Relaxed crystal structures

LuPO4 (Cmcm), relaxed in PBE:
{"group": "Cmcm", "cell": {"a": 5.398, "b": 8.293, "c": 7.189}, "sites": [["Lu", "4a", 0, 0, 0], ["P", "4c", 0, 0.3548, 0.25], ["O", "8f", 0, 0.2551, 0.0711], ["O", "8g", 0.239, 0.465, 0.25]]}

HfGeO4 (Cmcm), relaxed in PBE:
{"group": "Cmcm", "cell": {"a": 5.667, "b": 8.502, "c": 6.726}, "sites": [["Hf", "4a", 0, 0, 0], ["Ge", "4c", 0, 0.3498, 0.25], ["O", "8f", 0, 0.2356, 0.0364], ["O", "8g", 0.2603, 0.475, 0.25]]}

ZnWO4 (Cmcm), relaxed in PBE:
{"group": "Cmcm", "cell": {"a": 5.853, "b": 8.711, "c": 6.586}, "sites": [["Zn", "4a", 0, 0, 0], ["W", "4c", 0, 0.3514, 0.25], ["O", "8f", 0, 0.2318, 0.0333], ["O", "8g", 0.2548, 0.4715, 0.25]]}

LuTaO4 (Cmcm), relaxed in PBE:
{"group": "Cmcm", "cell": {"a": 6.108, "b": 9.093, "c": 6.984}, "sites": [["Lu", "4a", 0, 0, 0], ["Ta", "4c", 0, 0.358, 0.25], ["O", "8f", 0, 0.2386, 0.0408], ["O", "8g", 0.2628, 0.4727, 0.25]]}

AuReO4 (Cmcm), relaxed in PBE:
{"group": "Cmcm", "cell": {"a": 7.931, "b": 6.191, "c": 11.312}, "sites": [["Au", "4a", 0, 0, 0], ["Re", "4c", 0, 0.388, 0.25], ["O", "8f", 0, 0.2344, 0.1183], ["O", "8g", 0.1741, 0.5533, 0.25]]}

LuReO2N2 (Cmcm), relaxed in PBE:
{"group": "Cmcm", "cell": {"a": 5.878, "b": 9.085, "c": 7.112}, "sites": [["Lu", "4a", 0, 0, 0], ["Re", "4c", 0, 0.3559, 0.25], ["O", "8f", 0, 0.243, 0.0454], ["N", "8g", 0.2477, 0.4691, 0.25]]}

LuReO2N2 (Cmcm), relaxed in PBE:
{"group": "Cmcm", "cell": {"a": 6.103, "b": 8.784, "c": 7.087}, "sites": [["Lu", "4a", 0, 0, 0], ["Re", "4c", 0, 0.3739, 0.25], ["N", "8f", 0, 0.2583, 0.0528], ["O", "8g", 0.2693, 0.479, 0.25]]}

InTaO4 (Cmcm), relaxed in PBE:
{"group": "Cmcm", "cell": {"a": 6.056, "b": 9.006, "c": 6.79}, "sites": [["In", "4a", 0, 0, 0], ["Ta", "4c", 0, 0.3538, 0.25], ["O", "8f", 0, 0.2342, 0.0342], ["O", "8g", 0.2613, 0.4739, 0.25]]}
